Ca2PH (P4/nmm)

This crystal was built from Ca2SbH (P4/nmm; itself a constructed crystal) by replacing Sb by P.

Structure relaxed by HSE06 in the program VASP. Also run on that structure: PBEsol+SOC (GPAW). Relaxed separately: r2SCAN (VASP) and the machine-learned potential PET-OMat-S.

Computing times, on virtual CPUs of a shared Intel Xeon server
Method | k-points | One run
HSE06 (VASP) | 3×3×2 | not given
r2SCAN (VASP) | 5×5×3 | not given
PBEsol+SOC (GPAW) | 5×5×3 | 56 s on 2 CPUs
rSCAN (GPAW) | 5×5×3 | 2.6 min on 2 CPUs
PBE0 (VASP) | 3×3×2 | not given
PET-OMat-S | n/a | under 1 s on 1 CPU
One run is the wall time to compute the 8-atom cell from scratch, at fixed geometry with those k-points, plus any analysis of its bands, orbitals and charges, which differs between methods. Semilocal runs correct the energies, forces and stresses of HSE06 (VASP) for a coarse k-mesh, and a single run's time leaves them out.

The formation energy's elemental references include orthorhombic P. The HSE06 k-mesh is coarse, which can put its gap about 0.1 eV off.

The crystal is tetragonal (P4/nmm). Its primitive cell in extended XYZ format, in Å:
8
Lattice="4.3463 0 0 0 4.3463 0 0 0 8.0458" pbc="T T T"
H 2.173 0 0.724
H 0 2.173 7.322
Ca 0 0 0
Ca 2.173 2.173 0
Ca 2.173 0 2.916
Ca 0 2.173 5.13
P 2.173 0 5.838
P 0 2.173 2.208

Property | HSE06 | r2SCAN | PBEsol+SOC | PET-OMat-S
Band gap (eV) | 1.66 | 1.31 | 0.83 | n/a
Formation energy (eV/atom) | −0.970 | −1.063 | n/a | −0.911
Volume per atom (Å³) | 19.00 | 18.97 | n/a | 19.11
Bulk modulus (GPa) | 54 | 55 | n/a | 51
Harmonic-mean electron mass (m_e) | n/a | 0.620 | n/a | n/a
Shear modulus (GPa) | 38 | 38 | n/a | 33
Debye temperature from elasticity (K) | 487 | 487 | n/a | 451
Highest TO phonon at Γ (cm⁻¹) | n/a | n/a | n/a | 1114

In HSE06 the gap is indirect. PBE0 typically makes a semiconductor's gap 0.5 eV too wide. The hybrid PBE0 in the program VASP disagrees on the band gap, giving 2.34 eV. LMBJ in the program VASP has no result, as it failed a test of convergence.

At 0 K, PBEsol in the program VASP finds no imaginary vibration at the zone centre.